Relaxed point defects in MgTiPt2 (Fm-3m)

Each is one defect in a periodic cell, named by the atoms that it adds and removes. Nearby atoms may have rearranged, and its site needn't be the most stable one. Unless it was free, the lattice is the bulk crystal's, which may come from another functional.

One Mg vacancy (Mg15Pt32Ti16), relaxed in r2SCAN:
63
Lattice="-6.3 6.3 -6.3 6.3 6.3 -6.3 6.3 -6.3 -6.3" pbc="T T T"
Pt 4.719 4.719 -14.172
Mg 3.134 3.134 -12.6
Ti 6.3 3.15 -12.6
Ti 3.15 6.3 -12.6
Pt 1.51 1.51 -11.09
Pt 4.728 1.581 -11.019
Pt 7.872 1.581 -11.019
Pt 1.581 4.728 -11.019
Pt 4.719 4.719 -11.028
Pt 1.581 7.872 -11.019
Ti 0 0 -9.465
Mg 3.134 0 -9.466
Ti 6.3 0 -9.45
Mg 9.466 0 -9.466
Mg 0 3.134 -9.466
Ti 3.15 3.15 -9.45
Ti 0 6.3 -9.45
Mg 0 9.466 -9.466
Mg 6.3 3.166 -9.434
Mg 3.166 6.3 -9.434
Pt 1.581 -1.581 -7.872
Pt 4.719 -1.572 -7.881
Pt 7.881 -1.572 -7.881
Pt -1.581 1.581 -7.872
Pt 1.581 1.581 -7.872
Pt 4.719 1.572 -7.881
Pt 7.881 1.572 -7.881
Pt -1.572 4.719 -7.881
Pt 1.572 4.719 -7.881
Pt -1.572 7.881 -7.881
Pt 1.572 7.881 -7.881
Pt 4.79 4.79 -7.81
Mg 3.166 -3.166 -6.3
Ti 6.3 -3.165 -6.3
Mg 0 0 -6.3
Ti 3.15 0 -6.3
Mg 6.3 0 -6.3
Mg -3.166 3.166 -6.3
Ti 0 3.15 -6.3
Mg 3.166 3.166 -6.3
Ti 6.3 3.165 -6.3
Ti -3.165 6.3 -6.3
Mg 0 6.3 -6.3
Ti 3.165 6.3 -6.3
Pt 4.79 -4.79 -4.79
Pt -4.79 4.79 -4.79
Pt 4.79 4.79 -4.79
Pt 1.581 -1.581 -4.728
Pt 4.719 -1.572 -4.719
Pt -1.581 1.581 -4.728
Pt 1.581 1.581 -4.728
Pt 4.719 1.572 -4.719
Pt -1.572 4.719 -4.719
Pt 1.572 4.719 -4.719
Ti 3.15 -3.15 -3.15
Ti -3.15 3.15 -3.15
Ti 3.15 3.15 -3.15
Ti 0 0 -3.135
Mg 3.134 0 -3.134
Mg 0 3.134 -3.134
Pt 1.51 -1.51 -1.51
Pt -1.51 1.51 -1.51
Pt 1.51 1.51 -1.51
